Relaxed crystal structures

NaCoF3 (R3c), relaxed in r2SCAN+U:
{"group": "R3c", "cell": {"a": 5.502, "c": 13.803}, "sites": [["Na", "6a", 0, 0, 0.273], ["Co", "6a", 0, 0, -0.005], ["F", "18b", 0.6094, 0.0126, 0.2358]]}

CoF3 (C2/c), relaxed in r2SCAN:
{"group": "C2/c", "cell": {"a": 8.55, "b": 5.048, "c": 5.243, "beta": 121.95}, "sites": [["Co", "4c", 0.25, 0.25, 0], ["F", "4e", 0, 0.6337, 0.25], ["F", "8f", 0.1932, 0.0615, 0.2433]]}
